Relaxed structures: I4/mcm W5Si3(101) on Fm-3m K2Se(111)

2 cells of W5Si3(101) on 4 of K2Se(111), with [010] along [1-21]; the film is strained by +0.1% and −2.5% in the plane and +1.2% along its normal. The learned potential PET-MAD placed the film on the substrate, for up to three pairs of terminations. DFT then relaxed up to 6 Å on each side of the interface, with the rest of the substrate held and the rest of the film rigid, and the same atoms of each slab alone.

The interface (40 K, 20 Se, 36 Si and 60 W atoms), relaxed in r2SCAN+rVV10:
156
Lattice="0 9.3523 0 -10.7991 0 0 0 0 46.08" pbc="T T F"
K -8.101 1.564 6.52
K -2.702 1.564 6.52
K -5.401 6.24 6.52
K -0.002 6.24 6.52
Se -5.399 3.121 7.596
Se 0 3.121 7.596
Se -8.099 7.797 7.596
Se -2.699 7.797 7.596
K -10.794 0.008 8.727
K -5.394 0.008 8.727
K -8.094 4.685 8.727
K -2.694 4.685 8.727
K -5.4 3.117 10.915
K 0 3.117 10.915
K -8.099 7.794 10.915
K -2.7 7.794 10.915
Se -5.4 0 12.017
Se 0 0 12.017
Se -8.099 4.676 12.017
Se -2.7 4.676 12.017
K -8.099 1.559 13.119
K -2.7 1.559 13.119
K -5.4 6.235 13.119
K 0 6.235 13.119
K -5.4 0 15.324
K 0 0 15.324
K -8.099 4.676 15.324
K -2.7 4.676 15.324
Se -8.099 1.559 16.426
Se -2.7 1.559 16.426
Se -5.4 6.235 16.426
Se 0 6.235 16.426
K -5.4 3.117 17.528
K 0 3.117 17.528
K -8.099 7.794 17.528
K -2.7 7.794 17.528
K -8.099 1.559 19.732
K -2.7 1.559 19.732
K -5.4 6.235 19.732
K 0 6.235 19.732
Se -5.4 3.117 20.835
Se 0 3.117 20.835
Se -8.099 7.794 20.835
Se -2.7 7.794 20.835
K -8.084 4.661 21.726
K -5.44 0.004 21.754
K -2.675 4.674 21.831
K -10.785 9.342 21.815
K -8.134 7.848 24.032
K -5.366 3.147 24.178
K -2.65 7.665 24.252
K -10.726 3.028 24.37
K -2.875 1.413 24.702
Se -7.839 4.721 24.796
Se -5.652 0.079 24.873
K -5.265 6.379 25.082
Se -0.054 9.209 25.111
Se -2.564 4.627 25.151
K -10.526 6.121 25.269
K -8.189 1.714 25.505
Si -7.575 7.089 27.342
Si -3.821 8.459 27.413
W -9.544 8.586 27.425
Si -2.17 2.218 27.515
Si -9.471 3.911 27.512
W -3.854 4.04 27.504
W -1.428 9.25 27.515
W -7.043 4.645 27.558
W -6.247 9.223 27.67
Si -6.05 2.364 27.774
W -1.225 4.511 27.846
Si -0.808 6.949 28.011
W -5.287 6.534 28.412
W -10.656 1.897 28.473
Si -8.327 0.9 28.758
W -9.383 6.082 28.883
W -4.034 1.334 28.964
Si -3.173 5.544 29.357
W -8.119 3.242 29.675
W -5.169 3.92 29.671
W -2.704 7.952 29.733
W -10.451 8.686 29.72
Si -10.535 3.986 29.786
Si -5.133 8.62 29.77
W -7.657 8.021 29.868
W -2.258 3.246 29.969
Si -1.752 0.848 30.053
Si -7.182 5.565 30.09
W -6.461 1.373 30.46
W -0.98 6.065 30.523
W -10.509 1.855 31.231
W -5.117 6.534 31.212
Si -4.309 2.373 31.545
Si -9.675 7.069 31.558
W -9.207 4.677 31.836
W -6.276 3.968 31.941
W -3.825 9.347 31.874
Si -0.883 3.978 31.992
W -0.875 8.645 31.956
Si -6.304 8.661 31.965
W -3.373 4.661 32.07
W -8.777 9.337 32.101
Si -8.269 2.392 32.318
Si -2.893 7.067 32.358
W -2.105 1.883 32.742
W -7.504 6.559 32.742
W -6.189 1.391 33.416
W -0.79 6.067 33.416
Si -0.017 0.869 33.818
Si -5.417 5.545 33.818
W -10.342 3.279 34.067
W -4.942 7.955 34.067
W -7.41 3.976 34.189
Si -2.008 3.973 34.191
Si -7.408 8.649 34.191
W -2.01 8.652 34.189
W -4.473 3.282 34.308
W -9.873 7.958 34.308
Si -3.992 0.867 34.536
Si -9.392 5.544 34.536
W -8.618 1.396 34.944
W -3.218 6.072 34.944
W -1.918 1.873 35.608
W -7.318 6.549 35.608
Si -6.529 2.393 36.012
Si -1.13 7.07 36.012
W -0.646 4.673 36.233
W -6.046 9.349 36.233
W -8.545 3.993 36.442
Si -3.139 3.975 36.375
Si -8.538 8.651 36.375
W -3.146 8.669 36.442
W -5.586 4.638 36.549
W -0.187 9.314 36.549
Si -10.514 2.389 36.694
Si -5.114 7.065 36.694
W -4.309 1.86 37.149
W -9.709 6.536 37.149
W -8.392 1.406 37.789
W -2.992 6.082 37.789
W -1.767 3.176 38.299
W -7.166 7.852 38.299
Si -2.249 0.715 38.433
Si -7.649 5.392 38.433
W -6.516 3.183 38.583
W -1.117 7.859 38.583
W -9.772 3.943 38.682
W -4.372 8.619 38.682
Si -4.114 4.062 38.816
Si -9.513 8.738 38.816
W -10.763 1.498 39.093
W -5.363 6.174 39.093
Si -6.401 0.715 39.204
Si -1.002 5.391 39.204
W -4.21 1.781 39.643
W -9.61 6.457 39.643

The strained slab of I4/mcm W5Si3(101) alone (36 Si and 60 W atoms), relaxed in r2SCAN+rVV10:
96
Lattice="0 9.3523 0 -10.7991 0 0 0 0 25.6" pbc="T T F"
Si -2.138 2.303 6.546
Si -7.537 6.979 6.546
Si -9.339 3.826 6.765
Si -3.939 8.502 6.765
W -4.094 3.85 6.877
W -9.493 8.526 6.877
Si -6.199 2.256 7.144
W -6.965 4.619 7.076
Si -0.799 6.933 7.144
W -1.565 9.295 7.076
W -1.021 4.447 7.225
W -6.421 9.124 7.225
W -10.701 1.863 7.807
W -5.301 6.539 7.807
Si -8.413 0.898 8.247
W -4.017 1.39 8.193
Si -3.013 5.574 8.248
W -9.417 6.066 8.193
W -8.098 3.207 9.072
W -5.082 3.948 9.087
W -2.699 7.883 9.072
W -10.481 8.624 9.087
Si -10.478 3.953 9.164
Si -5.078 8.629 9.164
W -2.242 3.289 9.26
W -7.641 7.965 9.26
Si -1.79 0.859 9.495
Si -7.189 5.535 9.495
W -6.4 1.363 9.86
W -1 6.039 9.86
W -10.503 1.835 10.594
W -5.104 6.511 10.594
Si -4.29 2.359 10.931
Si -9.689 7.035 10.931
W -9.2 4.657 11.225
W -3.801 9.334 11.225
W -6.269 3.942 11.327
Si -0.883 3.961 11.339
Si -6.283 8.637 11.339
W -0.87 8.618 11.327
W -3.365 4.633 11.459
W -8.764 9.309 11.459
Si -8.273 2.366 11.709
Si -2.874 7.042 11.709
W -2.091 1.861 12.11
W -7.491 6.537 12.11
W -6.176 1.369 12.784
W -0.776 6.045 12.784
Si -0.004 0.847 13.185
Si -5.404 5.523 13.185
W -10.329 3.257 13.435
W -4.929 7.933 13.435
W -7.396 3.954 13.556
Si -1.995 3.951 13.558
Si -7.394 8.627 13.558
W -1.997 8.63 13.556
W -4.46 3.26 13.676
W -9.859 7.936 13.676
Si -3.979 0.845 13.903
Si -9.378 5.521 13.903
W -8.604 1.373 14.311
W -3.205 6.05 14.311
W -1.905 1.851 14.976
W -7.305 6.527 14.976
Si -6.516 2.371 15.379
Si -1.116 7.048 15.379
W -0.633 4.65 15.6
W -6.033 9.327 15.6
Si -3.125 3.953 15.743
Si -8.525 8.629 15.743
W -8.532 3.97 15.809
W -3.132 8.647 15.809
W -5.573 4.616 15.916
W -0.173 9.292 15.916
Si -10.5 2.367 16.061
Si -5.101 7.043 16.061
W -4.296 1.838 16.516
W -9.696 6.514 16.516
W -8.378 1.384 17.156
W -2.979 6.06 17.156
W -1.754 3.154 17.666
W -7.153 7.83 17.666
Si -2.236 0.693 17.8
Si -7.635 5.369 17.8
W -6.503 3.161 17.95
W -9.759 3.921 18.049
W -1.103 7.837 17.95
W -4.359 8.597 18.049
Si -4.1 4.04 18.183
Si -9.5 8.716 18.183
W -10.749 1.476 18.46
W -5.35 6.152 18.46
Si -6.388 0.693 18.571
Si -0.988 5.369 18.571
W -4.197 1.759 19.01
W -9.596 6.435 19.01

The interface (40 K, 20 Se, 36 Si and 60 W atoms), relaxed in r2SCAN+rVV10:
156
Lattice="0 9.3523 0 -10.7991 0 0 0 0 48" pbc="T T F"
K -8.101 1.564 6.794
K -2.702 1.564 6.794
K -5.401 6.24 6.794
K -0.002 6.24 6.794
Se -5.399 3.121 7.87
Se 0 3.121 7.87
Se -8.099 7.797 7.87
Se -2.699 7.797 7.87
K -10.794 0.008 9.001
K -5.394 0.008 9.001
K -8.094 4.685 9.001
K -2.694 4.685 9.001
K -5.4 3.117 11.189
K 0 3.117 11.189
K -8.099 7.794 11.189
K -2.7 7.794 11.189
Se -5.4 0 12.291
Se 0 0 12.291
Se -8.099 4.676 12.291
Se -2.7 4.676 12.291
K -8.099 1.559 13.393
K -2.7 1.559 13.393
K -5.4 6.235 13.393
K 0 6.235 13.393
K -5.4 0 15.598
K 0 0 15.598
K -8.099 4.676 15.598
K -2.7 4.676 15.598
Se -8.099 1.559 16.7
Se -2.7 1.559 16.7
Se -5.4 6.235 16.7
Se 0 6.235 16.7
K -5.4 3.117 17.802
K 0 3.117 17.802
K -8.099 7.794 17.802
K -2.7 7.794 17.802
K -8.099 1.559 20.006
K -2.7 1.559 20.006
K -5.4 6.235 20.006
K 0 6.235 20.006
Se -5.4 3.117 21.108
Se 0 3.117 21.108
Se -8.099 7.794 21.108
Se -2.7 7.794 21.108
K -5.395 0.062 21.989
K -8.168 4.587 21.954
K -2.6 4.579 22.249
K -0.013 0.144 22.333
K -2.795 7.808 24.317
K -7.768 7.433 24.388
K -5.482 3.33 24.668
Se -5.549 0.079 25.066
Se -2.569 4.67 25.368
K -10.73 2.92 26.548
Se -0.692 9.223 26.549
K -3.417 1.708 26.687
K -0.117 6.188 26.746
K -4.525 6.851 26.903
K -7.909 0.269 27.175
Se -7.537 5.578 27.183
W -1.011 9.206 29.111
W -6.455 4.435 29.269
Si -3.965 3.949 29.539
Si -7.773 2.342 29.61
Si -0.377 3.985 29.642
W -7.523 6.877 29.579
Si -2.298 7.035 29.616
Si -5.751 8.664 29.596
W -2.163 2.206 29.723
Si -9.433 8.56 29.822
W -5.273 1.84 29.907
W -10.653 6.434 29.995
W -10.146 1.619 30.159
W -4.708 6.293 30.178
W -3.431 9.151 30.588
W -8.847 4.451 30.665
W -7.629 0.282 31.246
W -2.257 4.965 31.257
Si -1.37 0.823 31.702
Si -6.763 5.512 31.657
W -3.38 2.459 31.922
W -8.752 7.093 31.916
W -6.343 3.09 31.988
W -0.941 7.78 31.951
Si -8.757 2.384 32.07
Si -3.348 7.082 32.063
W -0.453 3.108 32.207
W -5.844 7.783 32.188
Si -5.344 0.823 32.346
Si -10.78 5.499 32.421
W -9.986 0.271 32.864
W -4.599 4.943 32.854
W -8.69 4.493 33.505
W -3.297 9.172 33.491
Si -2.478 3.953 33.845
Si -7.867 8.624 33.819
W -7.422 1.667 34.156
W -4.474 2.377 34.222
W -2.02 6.35 34.151
W -9.867 7.063 34.218
Si -9.888 2.375 34.259
Si -4.491 7.053 34.255
W -1.578 1.681 34.366
W -6.981 6.357 34.374
Si -6.471 3.95 34.628
Si -1.072 8.626 34.628
W -0.301 4.47 35.029
W -5.7 9.146 35.029
W -9.785 0.286 35.703
W -4.385 4.962 35.703
Si -3.613 0.808 36.104
Si -9.012 5.484 36.104
W -8.538 3.074 36.354
W -3.138 7.75 36.354
W -5.609 2.371 36.484
Si -0.214 2.384 36.453
W -0.209 7.047 36.484
Si -5.614 7.06 36.453
W -2.685 3.079 36.581
W -8.085 7.755 36.581
Si -7.605 0.803 36.856
Si -2.205 5.48 36.856
W -1.412 0.276 37.248
W -6.812 4.952 37.248
W -0.123 4.479 37.889
W -5.523 9.155 37.889
Si -4.723 3.951 38.3
Si -10.122 8.627 38.3
W -9.643 1.669 38.495
W -4.243 6.345 38.495
Si -1.36 2.388 38.631
Si -6.76 7.064 38.631
W -6.72 2.355 38.734
W -1.321 7.032 38.734
W -3.786 1.69 38.829
W -9.185 6.366 38.829
Si -8.681 3.963 38.912
Si -3.282 8.639 38.912
W -2.536 4.469 39.487
W -7.935 9.146 39.487
W -1.198 0.362 40.112
W -6.597 5.038 40.112
W -10.72 3.076 40.514
W -5.321 7.752 40.514
Si -6.009 0.809 40.793
W -4.833 3.01 40.813
Si -0.609 5.485 40.793
W -10.233 7.686 40.813
W -7.939 2.59 40.929
W -2.54 7.266 40.929
Si -9.698 0.806 41.136
Si -4.299 5.483 41.136
Si -2.342 2.501 41.158
Si -7.741 7.177 41.158
W -3.568 0.302 41.297
W -8.967 4.979 41.297

The strained slab of I4/mcm W5Si3(101) alone (36 Si and 60 W atoms), relaxed in r2SCAN+rVV10:
96
Lattice="0 9.3523 0 -10.7991 0 0 0 0 25.6" pbc="T T F"
W -6.427 4.436 6.879
W -1.027 9.112 6.879
Si -7.721 2.305 6.96
Si -3.934 3.99 6.971
Si -0.378 4.007 6.996
Si -2.321 6.981 6.96
Si -9.334 8.667 6.97
Si -5.778 8.684 6.996
W -2.134 2.214 7.119
W -7.534 6.89 7.118
W -5.204 1.841 7.329
W -10.604 6.518 7.329
W -10.114 1.691 7.56
W -4.715 6.367 7.56
W -8.872 4.439 7.999
W -3.473 9.116 7.999
W -7.62 0.307 8.681
W -2.22 4.983 8.681
Si -1.385 0.853 9.153
Si -6.785 5.529 9.153
W -3.373 2.474 9.315
W -8.772 7.15 9.315
W -6.335 3.118 9.37
W -0.935 7.795 9.37
Si -8.744 2.395 9.483
Si -3.345 7.071 9.483
W -0.435 3.122 9.615
W -5.835 7.798 9.615
Si -5.351 0.849 9.772
Si -10.75 5.526 9.771
W -9.987 0.276 10.281
W -4.587 4.952 10.281
W -8.689 4.513 10.885
W -3.29 9.189 10.885
Si -2.467 3.968 11.244
Si -7.867 8.645 11.244
W -7.415 1.687 11.581
W -4.472 2.392 11.631
W -2.016 6.363 11.581
W -9.872 7.068 11.631
Si -9.884 2.397 11.672
Si -4.484 7.073 11.672
W -1.581 1.706 11.789
W -6.98 6.382 11.789
Si -6.468 3.97 12.043
Si -1.069 8.646 12.043
W -0.297 4.491 12.443
W -5.697 9.167 12.443
W -9.781 0.307 13.117
W -4.382 4.983 13.117
Si -3.609 0.828 13.519
Si -9.009 5.505 13.519
W -8.535 3.094 13.768
W -3.135 7.77 13.768
W -5.605 2.391 13.899
Si -0.211 2.404 13.868
Si -5.61 7.08 13.868
W -0.206 7.067 13.899
W -2.682 3.099 13.996
W -8.081 7.776 13.996
Si -7.601 0.824 14.271
Si -2.202 5.5 14.271
W -1.409 0.296 14.662
W -6.809 4.973 14.662
W -0.12 4.499 15.303
W -5.519 9.175 15.303
Si -4.72 3.971 15.715
Si -10.119 8.647 15.715
W -9.64 1.689 15.909
W -4.24 6.365 15.909
Si -1.357 2.409 16.046
Si -6.757 7.085 16.046
W -6.717 2.376 16.148
W -1.318 7.052 16.148
W -3.782 1.71 16.243
W -9.182 6.386 16.243
Si -8.678 3.984 16.327
Si -3.278 8.66 16.327
W -2.533 4.49 16.901
W -7.932 9.166 16.901
W -1.194 0.382 17.526
W -6.594 5.058 17.526
W -10.717 3.096 17.929
W -5.318 7.773 17.929
Si -6.005 0.829 18.208
W -4.83 3.03 18.228
Si -0.606 5.505 18.208
W -10.23 7.707 18.228
W -7.936 2.61 18.343
W -2.536 7.286 18.343
Si -9.695 0.827 18.551
Si -2.338 2.521 18.573
Si -4.296 5.503 18.551
Si -7.738 7.197 18.573
W -3.565 0.323 18.712
W -8.964 4.999 18.712

The interface (40 K, 20 Se, 36 Si and 60 W atoms), relaxed in r2SCAN+rVV10:
156
Lattice="0 9.3523 0 -10.7991 0 0 0 0 48" pbc="T T F"
K -8.101 1.564 7.047
K -2.702 1.564 7.047
K -5.401 6.24 7.047
K -0.002 6.24 7.047
Se -5.399 3.121 8.123
Se 0 3.121 8.123
Se -8.099 7.797 8.123
Se -2.699 7.797 8.123
K -10.794 0.008 9.254
K -5.394 0.008 9.254
K -8.094 4.685 9.254
K -2.694 4.685 9.254
K -5.4 3.117 11.442
K 0 3.117 11.442
K -8.099 7.794 11.442
K -2.7 7.794 11.442
Se -5.4 0 12.544
Se 0 0 12.544
Se -8.099 4.676 12.544
Se -2.7 4.676 12.544
K -8.099 1.559 13.646
K -2.7 1.559 13.646
K -5.4 6.235 13.646
K 0 6.235 13.646
K -5.4 0 15.851
K 0 0 15.851
K -8.099 4.676 15.851
K -2.7 4.676 15.851
Se -8.099 1.559 16.953
Se -2.7 1.559 16.953
Se -5.4 6.235 16.953
Se 0 6.235 16.953
K -5.4 3.117 18.055
K 0 3.117 18.055
K -8.099 7.794 18.055
K -2.7 7.794 18.055
K -8.099 1.559 20.259
K -2.7 1.559 20.259
K -5.4 6.235 20.259
K 0 6.235 20.259
Se -5.4 3.117 21.361
Se 0 3.117 21.361
Se -8.099 7.794 21.361
Se -2.7 7.794 21.361
K -10.775 0.008 22.035
K -5.363 0.036 22.5
K -8.105 4.662 22.466
K -2.757 4.659 22.501
K -0.09 3.246 24.573
K -2.547 7.794 24.575
K -8.044 7.778 24.702
Se -10.574 0.113 25.016
K -5.375 3.104 25.168
Se -8.468 4.755 25.839
Se -4.923 0.026 25.892
Se -2.809 4.695 26.126
K -8.053 1.501 26.418
K -1.998 1.631 26.431
K -5.628 6.251 26.725
K -0.402 6.894 26.659
W -9.202 4.731 28.338
W -4.117 0.014 28.401
W -2.831 4.408 28.834
Si -0.431 3.612 29.236
Si -1.964 8.372 29.25
W -8.213 8.92 29.24
Si -4.071 2.279 29.341
Si -7.272 3.605 29.315
Si -9.534 6.878 29.419
W -9.221 2.063 29.525
W -3.821 6.786 29.499
W -1.641 1.478 29.718
W -7.092 6.128 29.723
Si -5.876 8.253 29.68
W -6.407 1.309 29.892
W -1.058 5.977 29.9
W -5.155 4.302 30.423
W -10.63 8.933 30.452
W -9.367 4.674 31.049
W -3.925 0.048 31.112
Si -3.083 5.293 31.474
Si -8.536 0.616 31.555
W -10.532 2.256 31.71
W -2.662 2.879 31.691
Si -5.091 2.186 31.814
Si -10.502 6.827 31.833
W -5.082 6.884 31.765
W -8.079 7.544 31.785
W -7.566 2.893 31.985
W -2.169 7.572 31.994
Si -1.691 0.624 32.221
Si -7.097 5.29 32.203
W -6.327 0.071 32.645
W -0.934 4.751 32.658
W -5.023 4.289 33.314
W -10.416 8.973 33.301
Si -9.614 3.742 33.637
Si -4.218 8.426 33.668
W -3.757 1.49 33.929
W -9.161 6.15 33.947
Si -6.214 2.182 34.049
W -0.812 2.183 34.048
W -6.212 6.859 34.048
Si -0.815 6.858 34.049
W -8.68 1.485 34.17
W -3.28 6.162 34.17
Si -2.807 3.752 34.419
Si -8.207 8.428 34.419
W -7.436 4.273 34.819
W -2.036 8.949 34.819
W -6.121 0.089 35.493
W -0.721 4.765 35.493
Si -10.748 0.611 35.895
Si -5.348 5.287 35.895
W -4.872 2.875 36.162
W -10.271 7.551 36.162
Si -7.344 2.185 36.252
W -1.943 2.183 36.256
W -7.342 6.859 36.256
Si -1.944 6.861 36.252
W -9.811 2.877 36.373
W -4.411 7.554 36.373
Si -3.925 0.593 36.618
Si -9.325 5.269 36.618
W -8.537 0.078 37.04
W -3.138 4.754 37.04
W -7.237 4.27 37.709
W -1.837 8.946 37.709
Si -1.039 3.754 38.094
Si -6.438 8.43 38.094
W -5.996 1.466 38.298
W -0.597 6.142 38.298
Si -8.512 2.198 38.444
Si -3.112 6.874 38.444
W -3.075 2.122 38.475
W -8.475 6.798 38.475
W -0.128 1.487 38.56
W -5.528 6.163 38.56
Si -5.02 3.769 38.862
Si -10.42 8.445 38.862
W -9.651 4.288 39.338
W -4.251 8.964 39.338
W -8.264 0.116 39.83
W -2.864 4.792 39.83
W -7.037 2.766 40.314
W -1.637 7.442 40.314
Si -2.12 0.552 40.406
Si -7.52 5.228 40.406
W -1.21 2.866 40.569
W -6.61 7.543 40.569
W -4.188 2.222 40.652
W -9.588 6.898 40.652
Si -9.573 2.114 40.797
Si -4.173 6.79 40.797
Si -6.031 0.573 41.02
Si -0.631 5.249 41.02

The strained slab of I4/mcm W5Si3(101) alone (36 Si and 60 W atoms), relaxed in r2SCAN+rVV10:
96
Lattice="0 9.3523 0 -10.7991 0 0 0 0 25.6" pbc="T T F"
W -3.867 0.046 6.549
W -9.266 4.723 6.549
Si -7.141 3.593 7.072
Si -1.742 8.269 7.073
W -2.783 4.31 7.16
W -8.182 8.986 7.16
Si -4.13 2.301 7.296
Si -9.53 6.977 7.296
Si -0.434 3.542 7.401
Si -5.834 8.219 7.402
W -9.125 2.126 7.509
W -3.726 6.802 7.508
W -1.688 1.437 7.667
W -7.088 6.113 7.668
W -6.377 1.308 7.877
W -0.977 5.984 7.877
W -5.169 4.302 8.446
W -10.568 8.978 8.446
W -3.935 0.035 9.057
W -9.335 4.711 9.057
Si -8.484 0.625 9.522
Si -3.085 5.301 9.522
W -10.476 2.244 9.717
W -2.647 2.878 9.714
W -5.076 6.92 9.717
W -8.047 7.554 9.714
Si -5.077 2.181 9.817
Si -10.477 6.857 9.817
W -7.536 2.889 9.977
W -2.137 7.565 9.977
Si -1.666 0.627 10.178
Si -7.065 5.304 10.178
W -6.307 0.075 10.649
W -0.907 4.751 10.649
W -4.997 4.306 11.301
W -10.396 8.982 11.301
Si -9.591 3.752 11.646
Si -4.192 8.429 11.647
W -3.734 1.492 11.922
W -9.133 6.168 11.922
Si -6.191 2.194 12.037
W -0.789 2.195 12.037
W -6.189 6.871 12.037
Si -0.792 6.87 12.037
W -8.657 1.497 12.159
W -3.257 6.173 12.159
Si -2.784 3.764 12.408
Si -8.184 8.44 12.408
W -7.413 4.285 12.808
W -2.013 8.961 12.808
W -6.098 0.101 13.482
W -0.698 4.777 13.482
Si -10.725 0.623 13.883
Si -5.325 5.299 13.883
Si -7.321 2.197 14.24
W -1.92 2.195 14.245
W -4.849 2.887 14.151
W -7.32 6.871 14.245
Si -1.922 6.873 14.24
W -10.248 7.563 14.151
W -9.788 2.889 14.362
W -4.388 7.566 14.362
Si -3.902 0.605 14.607
Si -9.302 5.281 14.607
W -8.514 0.09 15.029
W -3.115 4.766 15.029
W -7.214 4.282 15.698
W -1.815 8.958 15.698
Si -1.016 3.766 16.083
Si -6.415 8.442 16.083
W -5.973 1.478 16.287
W -0.574 6.154 16.287
Si -8.489 2.21 16.433
Si -3.09 6.886 16.433
W -0.105 1.499 16.548
W -3.053 2.134 16.464
W -5.505 6.175 16.548
W -8.452 6.81 16.464
Si -4.997 3.781 16.85
Si -10.397 8.457 16.85
W -9.628 4.3 17.327
W -4.229 8.976 17.327
W -8.241 0.128 17.819
W -2.842 4.804 17.819
W -7.014 2.778 18.302
W -1.615 7.454 18.302
Si -2.098 0.564 18.395
Si -7.497 5.24 18.395
W -4.165 2.234 18.641
W -1.187 2.879 18.557
W -9.565 6.91 18.641
W -6.587 7.555 18.557
Si -9.55 2.126 18.786
Si -4.151 6.802 18.786
Si -6.008 0.585 19.009
Si -0.608 5.261 19.009
